Relaxed surfaces of Th2Zr3Si4 (P41212)

Miller indices refer to the conventional cell with roughly a = 7.4 Å, c = 13.8 Å. A slab's termination, or an adsorbate's site, needn't be the most stable one. Unless it was free, the lattice is the bulk crystal's, which may come from another functional.

A (110) slab with N added as an adsorbate (NSi32Th16Zr24), relaxed in RPBE with the first 45 atoms held:
73
Lattice="10.5763 0 0 0 13.8185 0 0 0 24.5734" pbc="T T F"
Si 4.898 4.364 6.621
Th 7.11 6.451 6.603
Th 3.466 7.368 6.603
Si 5.678 9.454 6.621
Th 1.877 4.017 6.675
Si 9.368 4.356 6.669
Zr 0 6.909 6.683
Si 1.209 9.462 6.669
Th 8.699 9.801 6.675
Si 7.154 0.85 7.2
Si 3.422 12.968 7.2
Zr 4.571 1.724 7.538
Zr 6.005 12.095 7.538
Zr 9.769 1.783 7.664
Zr 0.807 12.035 7.664
Si 1.827 0.931 7.898
Si 8.749 12.887 7.898
Zr 7.154 3.453 8.326
Zr 3.422 10.366 8.326
Si 1.782 6.013 8.774
Si 8.794 7.805 8.774
Zr 4.514 5.219 9.214
Zr 6.062 8.6 9.214
Zr 9.765 5.199 9.273
Zr 0.811 8.619 9.273
Si 7.089 6.014 9.673
Si 3.487 7.805 9.673
Si 4.961 2.548 10.134
Si 5.616 11.27 10.134
Zr 0 0 10.208
Th 7.103 0.447 10.212
Si 9.278 2.564 10.202
Th 1.842 2.979 10.181
Th 8.735 10.839 10.181
Si 1.298 11.255 10.202
Th 3.473 13.371 10.212
Th 7.13 3.93 11.892
Si 3.99 4.346 11.871
Si 10.249 4.361 11.939
Th 1.815 6.462 11.861
Zr 5.288 6.909 11.866
Th 8.761 7.356 11.861
Si 0.327 9.458 11.939
Si 6.587 9.473 11.871
Th 3.446 9.888 11.892
Si 1.802 0.897 12.394
Si 8.772 12.932 12.407
Zr 4.474 1.697 12.814
Zr 6.085 12.109 12.819
Zr 9.814 1.695 12.862
Zr 0.765 12.135 12.865
Si 3.484 12.888 13.249
Si 7.092 0.908 13.31
Zr 1.87 3.471 13.738
Zr 8.712 10.358 13.731
Si 7.114 5.987 14.164
Si 3.452 7.835 14.163
Zr 4.487 5.149 14.397
Zr 6.098 8.688 14.403
Zr 9.857 5.198 14.527
Zr 0.692 8.591 14.532
Si 1.867 6.049 14.875
Si 8.696 7.77 14.873
Si 4.133 2.608 15.386
Si 10.182 2.576 15.446
Th 7.201 2.925 15.409
Si 0.347 11.214 15.426
Si 6.571 11.274 15.391
Zr 5.261 0.007 15.507
Th 8.795 13.384 15.495
Th 1.921 0.483 15.563
Th 3.44 10.954 15.581
N 3.57 12.983 16.401
